Relaxed structures from a DFT study of these cases:
- an O vacancy near the interface of monoclinic HfO2(001) on amorphous SiO2
- an O vacancy with added 2 H near the interface of monoclinic HfO2(001) on amorphous SiO2

They can include metastable forms and reference structures, such as a clean host or a free molecule. Learned potentials proposed many of the starting structures, and made any amorphous part.

A periodic cell (H2Hf50O177Si39), relaxed in r2SCAN:
268
Lattice="11.4649 0 0 0.1224 11.5557 0 0 0 26.6217" pbc="T T T"
O 10.726 1.655 0.088
O 0.592 4.084 0.099
O 2.882 8.656 0.067
O 7.949 8.794 0.109
O 3.436 11.36 0.093
O 6.085 4.211 0.236
O 1.222 6.742 0.214
O 0.579 9.311 0.505
O 7.359 0.384 0.589
O 9.682 5.264 0.604
O 5.463 6.976 0.817
Hf 5.588 11.329 0.755
Hf 3.517 6.829 1
Hf 10.007 9.005 0.953
Hf 1.037 2.267 1.243
Hf 9.16 0.798 1.303
Hf 7.803 4.546 1.259
Hf 4.41 3.153 1.53
Hf 2.424 10.13 1.53
Hf 0.173 5.584 1.613
O 8.346 2.73 1.683
Hf 6.859 7.973 1.692
O 1.24 0.305 1.791
O 3.592 4.953 1.822
O 5.921 9.722 1.915
O 10.653 7.364 2.002
O 5.418 1.491 2.336
O 10.149 10.716 2.344
O 7.83 6.218 2.445
O 0.974 3.861 2.623
O 3.339 8.39 2.562
O 10.845 1.778 2.735
O 8.645 8.703 2.721
O 3.937 10.968 2.739
O 6.467 4.105 2.819
O 1.711 6.359 2.828
O 8.16 0.596 3.214
O 10.352 5.143 3.261
O 1.282 9.769 3.279
O 3.685 2.985 3.429
O 5.951 7.606 3.527
Hf 0.219 0.052 3.625
Hf 7.164 2.323 3.656
Hf 9.53 7.003 3.719
Hf 2.595 4.713 3.787
Hf 4.871 9.358 3.765
Hf 3.987 1.052 4.043
Hf 10.891 3.356 4.14
Hf 1.792 7.997 4.138
Hf 8.69 10.352 4.063
Hf 6.351 5.708 4.197
O 1.96 0.844 4.384
O 8.869 3.05 4.481
O 4.351 5.476 4.487
O 6.682 10.067 4.453
O 11.26 7.594 4.568
O 5.899 1.341 5.009
O 10.56 10.581 5.02
O 8.251 5.954 5.123
O 1.337 3.654 5.151
O 3.674 8.279 5.17
O 11.177 1.488 5.341
O 4.392 10.756 5.337
O 6.612 3.804 5.386
O 2.077 6.1 5.431
O 8.974 8.412 5.378
O 1.384 8.995 5.94
O 8.301 11.344 5.901
O 3.625 1.997 5.957
O 10.515 4.385 5.971
O 5.989 6.599 6.094
Hf 1.613 1.756 6.3
Hf 8.502 4.071 6.34
Hf 10.868 8.639 6.347
Hf 6.312 10.986 6.292
Hf 3.958 6.379 6.396
Hf 9.927 0.438 6.698
Hf 5.338 2.765 6.715
Hf 0.78 5.072 6.809
Hf 7.733 7.369 6.797
Hf 3.131 9.676 6.757
O 2.143 11.453 7.036
O 8.988 2.253 7.127
O 4.364 4.537 7.128
O 6.74 9.149 7.101
O 11.326 6.871 7.236
O 10.898 10.298 7.636
O 6.234 1.066 7.65
O 1.675 3.361 7.737
O 8.598 5.666 7.774
O 4.028 7.976 7.779
O 4.801 10.54 7.93
O 0.117 1.307 7.956
O 7.036 3.644 7.993
O 9.372 8.212 8.043
O 2.465 5.936 8.051
O 8.835 0.093 8.509
O 2.031 9.316 8.519
O 4.322 2.459 8.567
O 11.175 4.722 8.64
O 6.7 7.059 8.702
Hf 7.928 1.889 8.9
Hf 5.687 8.823 8.947
Hf 1.103 11.128 8.88
Hf 3.337 4.221 8.985
Hf 10.244 6.53 9.081
Hf 4.721 0.613 9.287
Hf 0.182 2.903 9.386
Hf 7.122 5.221 9.435
Hf 9.394 9.855 9.355
Hf 2.51 7.567 9.464
O 2.722 0.273 9.666
O 7.411 9.548 9.733
O 9.654 2.446 9.871
O 5.113 4.92 9.853
O 0.544 7.118 9.923
O 6.609 0.849 10.248
O 11.273 10.141 10.2
O 2.047 3.182 10.322
O 8.983 5.386 10.407
O 4.448 7.746 10.403
O 7.346 3.303 10.536
O 5.151 10.241 10.514
O 0.478 1.002 10.554
O 2.844 5.609 10.643
O 9.706 7.919 10.743
O 4.336 1.607 11.089
O 2.122 8.848 11.119
O 8.982 10.97 11.137
O 11.27 3.872 11.272
Hf 2.332 1.214 11.542
O 6.733 6.123 11.532
Hf 9.229 3.632 11.595
Hf 4.728 5.929 11.632
Hf 7.075 10.464 11.608
Hf 0.127 8.251 11.721
Hf 6.149 2.199 11.793
Hf 10.766 11.544 11.833
Hf 3.87 9.47 11.906
Hf 1.573 4.593 12.045
Hf 8.427 7.032 12.392
O 7.548 8.768 12.386
O 3.034 11.144 12.361
O 5.021 3.854 12.475
O 1.476 6.874 12.569
O 11.011 9.84 12.707
O 9.654 1.661 12.8
O 7.223 0.671 12.879
O 2.556 2.89 12.869
O 4.016 7.724 13.019
O 7.621 3.077 13.053
O 9.373 4.937 13.097
O 5.469 10.508 13.087
O 0.706 0.654 13.156
O 10.499 7.075 13.2
O 3.306 5.398 13.27
Si 4.021 3.109 13.549
O 4.79 1.598 13.63
Si 8.263 1.708 13.649
Si 2.726 6.885 13.594
O 0.498 4.785 13.676
Si 10.604 5.579 13.956
Si 5.036 0.041 14.247
O 1.595 9.801 14.266
O 8.073 6.912 14.37
Si 0.831 11.272 14.465
O 3.953 3.581 15.048
O 10.782 11.017 15.044
O 2.288 7.38 15.075
O 3.932 11.016 15.086
O 8.213 1.671 15.272
O 6.152 0.222 15.39
Si 1.591 8.773 15.537
O 8.932 9.114 15.538
O 10.401 5.361 15.553
O 1.522 0.385 15.721
Si 8.225 7.653 15.777
O 11.502 8.626 15.944
Si 10.33 9.768 15.988
Si 6.906 1.362 16.234
Si 2.9 11.088 16.311
O 6.768 7.802 16.442
O 6.004 2.704 16.453
Si 4.622 3.566 16.503
O 2.433 9.566 16.686
O 4.829 5.118 16.879
O 9.062 6.917 16.989
Si 10.262 5.844 17.089
O 3.496 2.927 17.459
O 10.207 10.327 17.481
O 3.41 0.279 17.583
O 0.184 6.528 17.569
O 7.24 0.751 17.691
O 4.572 7.681 17.692
Si 6.083 8.291 17.804
O 6.319 9.88 17.848
Si 4.215 6.122 17.996
O 2.636 5.928 18.159
Si 3.053 1.668 18.35
O 9.992 4.697 18.25
O 1.477 1.683 18.671
Si 7.037 11.056 18.698
Si 1.213 6.325 18.791
Si 10.052 10.55 19.058
O 6.654 7.707 19.227
O 4.965 5.692 19.364
O 8.457 10.644 19.377
O 10.725 0.337 19.453
O 1.352 7.677 19.641
O 3.962 1.743 19.668
Si 10.693 4.358 19.709
O 0.641 5.152 19.747
Si 0.369 1.439 19.835
O 5.939 11.378 19.834
O 10.739 9.325 19.868
O 10.995 2.803 19.976
Si 6.157 6.46 20.127
O 7.4 5.479 20.39
O 1.794 10.109 20.384
Si 0.718 8.888 20.476
Si 4.805 0.776 20.64
O 9.788 4.81 20.982
O 1.187 0.979 21.178
O 5.82 1.715 21.468
Si 2.195 11.2 21.532
O 3.8 11.519 21.5
Si 8.327 4.982 21.616
O 5.526 6.843 21.588
O 5.172 4.206 21.97
O 0.508 8.465 22.03
O 7.696 3.573 22.189
Si 6.183 2.995 22.347
Si 5.029 5.692 22.612
O 8.306 6.117 22.805
O 1.754 10.523 22.939
O 3.538 5.867 23.14
Si 0.715 9.338 23.386
O 5.889 2.462 23.865
O 5.995 5.703 23.931
O 10.733 9.846 23.892
Si 7.375 6.518 24.083
O 7.048 8.068 24.329
O 9.941 0.741 24.354
O 1.607 4.855 24.377
O 8.203 10.33 24.45
O 0.04 2.79 24.459
O 3.401 1.318 24.583
Si 3.141 5.226 24.582
O 1.285 8.401 24.583
Si 9.72 10.763 24.745
Si 4.572 2.378 24.783
O 10.572 5.245 24.794
O 3.979 3.854 24.931
O 1.009 0.319 25.13
Si 0.337 4.234 25.104
Si 11.209 1.363 25.161
Si 7.234 9.359 25.318
O 8.092 5.939 25.444
Si 9.687 6.118 25.815
O 3.537 6.189 25.759
O 5.91 10.135 25.781
Si 2.372 0.98 25.896
O 10.152 7.629 25.986
H 5.773 4.794 26.148
Si 1.375 8.228 26.18
O 5.256 1.876 26.272
H 6.211 2.081 26.293
O 9.87 10.714 26.375

A periodic cell (H2Hf50O177Si39), relaxed in r2SCAN:
268
Lattice="11.4649 0 0 0.1224 11.5557 0 0 0 26.6217" pbc="T T T"
O 10.727 1.67 0.061
O 0.555 4.085 0.09
O 2.865 8.639 0.078
O 7.897 8.819 0.105
O 6.112 4.208 0.23
O 1.169 6.734 0.204
O 0.573 9.304 0.538
O 7.535 0.318 0.617
O 9.679 5.295 0.575
O 5.43 7.016 0.809
Hf 5.82 11.49 0.751
Hf 3.503 6.788 1.009
Hf 9.984 9.028 0.965
Hf 1.067 2.262 1.212
Hf 7.808 4.532 1.249
Hf 9.29 0.841 1.363
Hf 4.445 3.084 1.437
Hf 0.16 5.574 1.61
Hf 2.376 10.084 1.58
O 8.393 2.735 1.722
Hf 6.832 7.999 1.69
O 1.263 0.304 1.78
O 3.622 4.905 1.784
O 5.927 9.772 1.914
O 10.645 7.366 1.997
O 5.484 1.461 2.37
O 7.815 6.224 2.431
O 10.188 10.72 2.364
O 0.977 3.843 2.603
O 3.324 8.382 2.573
O 10.863 1.764 2.733
O 8.639 8.718 2.716
O 3.89 10.985 2.701
O 6.47 4.095 2.809
O 1.743 6.334 2.797
O 8.199 0.606 3.25
O 10.351 5.137 3.252
O 1.264 9.746 3.289
O 3.7 2.942 3.389
O 5.938 7.616 3.525
Hf 0.237 0.048 3.647
Hf 7.18 2.329 3.668
Hf 2.633 4.669 3.746
Hf 9.528 7.006 3.707
Hf 4.872 9.379 3.737
Hf 4.003 1.046 4.043
Hf 10.907 3.359 4.141
Hf 1.806 7.955 4.15
Hf 8.695 10.356 4.075
Hf 6.361 5.708 4.176
O 1.973 0.829 4.391
O 8.892 3.051 4.492
O 4.363 5.461 4.471
O 6.687 10.071 4.454
O 11.266 7.572 4.566
O 5.913 1.336 5.025
O 10.574 10.58 5.03
O 1.356 3.645 5.135
O 8.258 5.949 5.112
O 3.685 8.274 5.166
O 11.19 1.485 5.34
O 4.395 10.753 5.321
O 6.628 3.8 5.38
O 2.092 6.091 5.412
O 8.983 8.408 5.373
O 1.392 8.981 5.936
O 8.312 11.324 5.922
O 3.636 1.998 5.95
O 10.534 4.385 5.965
O 5.998 6.592 6.081
Hf 1.627 1.751 6.301
Hf 8.516 4.067 6.338
Hf 10.876 8.63 6.346
Hf 6.317 10.98 6.293
Hf 3.971 6.372 6.384
Hf 9.938 0.431 6.706
Hf 5.354 2.759 6.714
Hf 0.799 5.068 6.802
Hf 7.74 7.362 6.791
Hf 3.139 9.666 6.751
O 2.152 11.445 7.032
O 9 2.248 7.129
O 4.377 4.532 7.124
O 6.747 9.139 7.098
O 11.34 6.864 7.235
O 10.909 10.288 7.638
O 6.245 1.059 7.656
O 1.686 3.356 7.731
O 8.61 5.662 7.768
O 4.039 7.966 7.773
O 4.809 10.534 7.922
O 0.129 1.299 7.957
O 7.047 3.638 7.992
O 2.476 5.928 8.044
O 9.382 8.204 8.041
O 8.853 0.089 8.518
O 2.043 9.308 8.516
O 4.331 2.451 8.562
O 11.187 4.713 8.633
O 6.707 7.049 8.696
Hf 7.939 1.883 8.903
Hf 5.697 8.815 8.943
Hf 1.113 11.118 8.88
Hf 3.349 4.215 8.982
Hf 10.255 6.52 9.078
Hf 4.731 0.605 9.286
Hf 0.191 2.897 9.385
Hf 7.133 5.213 9.435
Hf 9.406 9.845 9.358
Hf 2.521 7.558 9.461
O 2.732 0.268 9.662
O 7.421 9.539 9.733
O 9.665 2.44 9.873
O 5.124 4.91 9.855
O 0.555 7.107 9.921
O 11.284 10.132 10.2
O 6.62 0.841 10.251
O 2.056 3.176 10.318
O 8.994 5.373 10.402
O 4.458 7.738 10.399
O 7.355 3.295 10.538
O 5.159 10.233 10.51
O 0.488 0.994 10.557
O 2.855 5.601 10.642
O 9.715 7.906 10.745
O 4.345 1.602 11.087
O 2.132 8.834 11.117
O 8.993 10.957 11.142
O 11.28 3.866 11.272
Hf 2.341 1.207 11.54
O 6.745 6.116 11.534
Hf 9.238 3.625 11.597
Hf 4.738 5.919 11.634
Hf 7.084 10.456 11.608
Hf 0.136 8.237 11.722
Hf 6.158 2.191 11.796
Hf 10.779 11.533 11.838
Hf 3.879 9.459 11.902
Hf 1.581 4.586 12.047
Hf 8.435 7.026 12.405
O 7.556 8.761 12.391
O 3.038 11.132 12.353
O 5.032 3.848 12.482
O 1.485 6.861 12.572
O 11.025 9.826 12.707
O 9.663 1.65 12.801
O 7.231 0.66 12.879
O 2.566 2.882 12.867
O 4.025 7.711 13.016
O 7.632 3.065 13.056
O 9.38 4.93 13.101
O 5.47 10.499 13.088
O 0.715 0.644 13.166
O 10.507 7.066 13.209
O 3.316 5.386 13.276
O 4.802 1.591 13.626
Si 4.029 3.102 13.554
Si 2.736 6.874 13.597
Si 8.273 1.695 13.65
O 0.506 4.774 13.678
Si 10.611 5.568 13.964
Si 5.04 0.033 14.247
O 1.605 9.795 14.274
O 8.076 6.907 14.382
Si 0.837 11.262 14.475
O 10.783 10.999 15.04
O 3.951 3.553 15.059
O 2.3 7.373 15.077
O 3.928 11.034 15.09
O 8.22 1.653 15.274
O 6.16 0.202 15.387
Si 1.605 8.766 15.544
O 10.412 5.346 15.563
O 8.941 9.094 15.569
O 1.515 0.371 15.743
Si 8.227 7.634 15.798
O 11.518 8.618 15.957
Si 10.341 9.756 15.998
Si 6.914 1.339 16.236
Si 2.906 11.086 16.325
O 6.013 2.684 16.456
Si 4.63 3.545 16.512
O 6.771 7.779 16.469
O 2.454 9.556 16.69
O 4.827 5.101 16.879
O 9.058 6.884 17.003
Si 10.264 5.818 17.103
O 3.518 2.909 17.486
O 10.231 10.336 17.485
O 3.42 0.266 17.602
O 0.176 6.515 17.591
O 7.245 0.719 17.689
O 4.571 7.651 17.716
Si 6.086 8.253 17.838
O 6.328 9.841 17.893
Si 4.204 6.091 18.005
O 2.624 5.901 18.162
O 9.998 4.667 18.264
Si 3.085 1.652 18.385
O 1.512 1.674 18.719
Si 7.053 11.034 18.712
Si 1.208 6.307 18.809
Si 10.073 10.543 19.063
O 6.643 7.645 19.257
O 4.939 5.64 19.374
O 8.479 10.632 19.382
O 10.751 0.323 19.473
O 4.008 1.728 19.696
Si 10.687 4.337 19.733
O 1.367 7.658 19.659
O 0.627 5.146 19.774
Si 0.391 1.424 19.87
O 10.753 9.306 19.86
O 5.973 11.372 19.857
O 11.012 2.787 20.007
Si 6.133 6.393 20.149
O 7.364 5.396 20.408
O 1.802 10.093 20.401
Si 0.724 8.873 20.483
Si 4.838 0.757 20.679
O 9.764 4.779 20.999
O 1.199 0.953 21.217
O 3.821 11.483 21.507
O 5.842 1.654 21.559
Si 8.304 4.942 21.643
O 5.495 6.768 21.61
Si 2.218 11.176 21.55
O 5.178 4.127 22.029
O 0.494 8.464 22.039
O 7.7 3.543 22.266
Si 6.195 2.932 22.453
Si 5.02 5.616 22.646
O 8.268 6.125 22.791
O 1.815 10.476 22.963
O 3.533 5.763 23.186
Si 0.703 9.347 23.386
O 10.74 9.93 23.852
O 5.907 2.42 23.973
O 5.99 5.668 23.963
Si 7.347 6.526 24.079
O 6.959 8.066 24.337
O 9.75 0.779 24.36
O 11.183 2.941 24.43
O 1.652 4.659 24.382
O 8.192 10.28 24.444
O 3.36 1.386 24.481
Si 3.155 5.129 24.638
O 1.246 8.426 24.606
Si 9.687 10.769 24.744
O 10.666 5.443 24.789
O 0.873 0.542 24.855
Si 4.613 2.313 24.933
Si 11.019 1.478 25.071
O 4.042 3.825 25.102
Si 0.288 4.288 25.101
Si 7.181 9.364 25.314
O 8.107 5.978 25.422
Si 2.218 1.093 25.678
H 3.444 10.571 25.701
O 3.456 6.187 25.763
Si 9.686 6.195 25.814
O 5.885 10.216 25.762
H 5.84 4.658 26.038
O 10.114 7.715 25.993
Si 1.348 8.22 26.197
O 5.052 1.754 26.411
O 9.918 10.707 26.36
O 3.116 11.2 26.369

A periodic cell (H2Hf50O177Si39), relaxed in r2SCAN:
268
Lattice="11.4649 0 0 0.1224 11.5557 0 0 0 26.6217" pbc="T T T"
O 10.682 1.702 0.039
O 0.525 4.096 0.055
O 2.841 8.651 0.071
O 7.879 8.836 0.113
O 1.119 6.759 0.182
O 6.203 4.097 0.284
O 9.677 5.327 0.547
O 0.559 9.335 0.54
O 7.503 0.325 0.631
O 5.422 7.064 0.767
Hf 5.784 11.494 0.797
Hf 3.512 6.804 0.975
Hf 9.97 9.047 0.96
H 2.89 2.592 1.081
Hf 0.954 2.273 1.168
Hf 7.798 4.51 1.225
Hf 9.245 0.839 1.372
Hf 4.78 3.251 1.44
Hf 0.152 5.601 1.586
Hf 2.371 10.105 1.559
Hf 6.835 7.979 1.689
O 1.289 0.353 1.771
O 8.402 2.725 1.781
O 3.69 4.948 1.797
O 5.956 9.766 1.931
O 10.636 7.38 1.989
O 5.567 1.494 2.392
O 10.192 10.732 2.363
O 7.779 6.199 2.455
O 0.993 3.84 2.561
O 3.326 8.424 2.56
O 3.939 11.056 2.608
O 10.874 1.784 2.7
O 8.64 8.715 2.719
O 6.38 4.059 2.825
O 1.751 6.345 2.772
O 10.369 5.15 3.242
O 8.214 0.598 3.27
O 1.279 9.776 3.279
O 3.718 2.951 3.378
O 5.919 7.618 3.522
Hf 0.249 0.066 3.643
Hf 7.21 2.323 3.695
Hf 2.662 4.668 3.712
Hf 9.533 7.01 3.704
Hf 4.881 9.395 3.716
Hf 4.028 1.089 4.032
Hf 10.925 3.382 4.134
Hf 1.816 7.963 4.134
Hf 8.707 10.344 4.086
Hf 6.363 5.718 4.186
O 1.993 0.835 4.38
O 8.917 3.07 4.5
O 4.369 5.461 4.483
O 6.695 10.071 4.459
O 11.271 7.589 4.552
O 5.926 1.342 5.04
O 10.589 10.592 5.026
O 1.367 3.657 5.112
O 8.267 5.962 5.118
O 3.69 8.284 5.153
O 11.2 1.496 5.319
O 4.396 10.764 5.293
O 6.651 3.809 5.387
O 2.097 6.108 5.399
O 8.992 8.42 5.371
O 3.65 2.012 5.948
O 1.4 8.992 5.921
O 8.319 11.327 5.926
O 10.55 4.403 5.956
O 6.004 6.609 6.075
Hf 1.64 1.762 6.287
Hf 8.534 4.082 6.345
Hf 10.889 8.64 6.34
Hf 6.319 10.99 6.288
Hf 3.972 6.384 6.378
Hf 9.947 0.443 6.701
Hf 5.366 2.774 6.721
Hf 3.146 9.678 6.736
Hf 0.815 5.083 6.79
Hf 7.748 7.374 6.792
O 2.157 11.456 7.02
O 9.011 2.26 7.128
O 4.392 4.549 7.127
O 6.755 9.15 7.098
O 11.351 6.877 7.229
O 10.917 10.299 7.631
O 6.255 1.069 7.659
O 1.696 3.369 7.716
O 8.619 5.675 7.77
O 4.045 7.982 7.764
O 0.137 1.313 7.944
O 4.813 10.549 7.907
O 7.059 3.65 7.996
O 2.483 5.942 8.037
O 9.391 8.215 8.037
O 8.866 0.103 8.515
O 2.047 9.32 8.503
O 4.338 2.465 8.559
O 11.194 4.725 8.623
O 6.712 7.06 8.693
Hf 7.947 1.893 8.904
Hf 5.701 8.827 8.936
Hf 1.119 11.13 8.871
Hf 3.356 4.229 8.978
Hf 10.263 6.531 9.074
Hf 4.739 0.617 9.281
Hf 0.196 2.91 9.376
Hf 7.138 5.226 9.439
Hf 9.411 9.856 9.354
Hf 2.526 7.574 9.454
O 2.737 0.281 9.65
O 7.425 9.553 9.728
O 9.672 2.453 9.872
O 5.13 4.919 9.857
O 0.562 7.118 9.916
O 11.29 10.145 10.193
O 6.626 0.853 10.25
O 2.059 3.19 10.306
O 9 5.386 10.402
O 4.463 7.751 10.394
O 0.492 1.006 10.546
O 7.362 3.307 10.539
O 5.163 10.247 10.502
O 2.861 5.614 10.639
O 9.721 7.919 10.74
O 4.349 1.616 11.078
O 2.136 8.846 11.109
O 8.997 10.969 11.137
O 11.284 3.88 11.266
Hf 2.345 1.22 11.529
O 6.748 6.127 11.531
Hf 9.244 3.636 11.598
Hf 4.74 5.931 11.635
Hf 7.088 10.47 11.604
Hf 0.139 8.25 11.717
Hf 6.161 2.204 11.796
Hf 10.783 11.547 11.831
Hf 3.884 9.471 11.896
Hf 1.582 4.601 12.043
O 3.039 11.143 12.341
Hf 8.437 7.039 12.404
O 7.559 8.774 12.384
O 5.033 3.86 12.485
O 1.487 6.875 12.568
O 11.029 9.84 12.698
O 9.665 1.663 12.8
O 7.235 0.672 12.877
O 2.565 2.895 12.852
O 4.026 7.724 13.011
O 7.634 3.078 13.055
O 9.383 4.943 13.102
O 5.47 10.51 13.084
O 0.719 0.659 13.157
O 10.508 7.08 13.207
O 3.317 5.4 13.277
Si 4.025 3.108 13.548
O 4.802 1.6 13.614
Si 2.737 6.889 13.596
Si 8.274 1.707 13.651
O 0.507 4.789 13.675
Si 10.613 5.584 13.966
Si 5.039 0.046 14.243
O 1.605 9.813 14.269
O 8.07 6.923 14.378
Si 0.837 11.281 14.469
O 10.781 11.017 15.027
O 3.92 3.537 15.057
O 2.299 7.393 15.074
O 3.924 11.053 15.085
O 8.215 1.668 15.274
O 6.157 0.22 15.382
Si 1.605 8.787 15.542
O 10.414 5.367 15.565
O 8.94 9.111 15.558
O 1.511 0.391 15.738
Si 8.219 7.655 15.792
O 11.517 8.642 15.956
Si 10.338 9.777 15.99
Si 6.904 1.36 16.234
Si 2.903 11.11 16.323
O 6.004 2.708 16.442
Si 4.615 3.561 16.502
O 6.763 7.809 16.46
O 2.453 9.579 16.688
O 4.792 5.128 16.834
O 9.046 6.902 16.998
Si 10.254 5.839 17.106
O 3.52 2.935 17.5
O 10.219 10.367 17.471
O 3.416 0.293 17.599
O 0.161 6.542 17.599
O 7.222 0.74 17.689
O 4.559 7.667 17.705
Si 6.074 8.268 17.834
O 6.312 9.857 17.901
Si 4.188 6.105 17.983
O 2.608 5.923 18.165
O 9.983 4.691 18.269
Si 3.083 1.675 18.393
O 1.507 1.698 18.721
Si 7.037 11.054 18.715
Si 1.194 6.329 18.817
Si 10.062 10.57 19.052
O 6.63 7.647 19.246
O 4.942 5.626 19.329
O 8.47 10.657 19.374
O 10.743 0.347 19.465
O 4.001 1.743 19.706
Si 10.665 4.362 19.742
O 1.355 7.679 19.669
O 0.605 5.173 19.784
O 10.742 9.329 19.841
Si 0.381 1.45 19.866
O 5.964 11.393 19.866
O 11.001 2.811 20.006
Si 6.111 6.392 20.131
O 7.341 5.401 20.413
O 1.786 10.116 20.404
Si 0.706 8.899 20.48
Si 4.83 0.775 20.694
O 9.737 4.79 21.008
O 1.185 0.977 21.216
O 3.806 11.5 21.513
O 5.832 1.661 21.585
O 5.434 6.77 21.571
Si 2.203 11.2 21.552
Si 8.275 4.961 21.66
O 5.145 4.126 22.028
O 0.456 8.503 22.037
O 7.671 3.565 22.293
Si 6.167 2.947 22.482
Si 4.984 5.625 22.629
O 8.236 6.157 22.791
O 1.789 10.507 22.967
O 3.497 5.763 23.174
Si 0.666 9.385 23.382
O 10.706 9.982 23.849
O 5.952 5.694 23.93
O 5.869 2.43 24
Si 7.3 6.543 24.083
O 1.618 4.65 24.348
O 9.65 0.81 24.362
O 11.068 3.005 24.414
O 6.902 8.085 24.351
O 3.337 1.394 24.471
O 8.145 10.288 24.458
Si 3.124 5.127 24.626
O 1.211 8.468 24.602
Si 9.635 10.791 24.748
O 0.784 0.626 24.769
O 10.66 5.518 24.761
Si 10.921 1.534 25.027
Si 4.578 2.338 24.964
O 3.969 3.823 25.122
Si 0.244 4.333 25.066
Si 7.135 9.373 25.331
O 8.095 6.026 25.412
Si 2.147 1.082 25.597
H 3.399 10.586 25.649
O 3.38 6.204 25.747
Si 9.666 6.241 25.796
O 5.847 10.233 25.799
O 10.099 7.762 25.984
Si 1.32 8.244 26.189
O 2.995 11.191 26.297
O 9.892 10.737 26.361
O 4.962 1.748 26.454
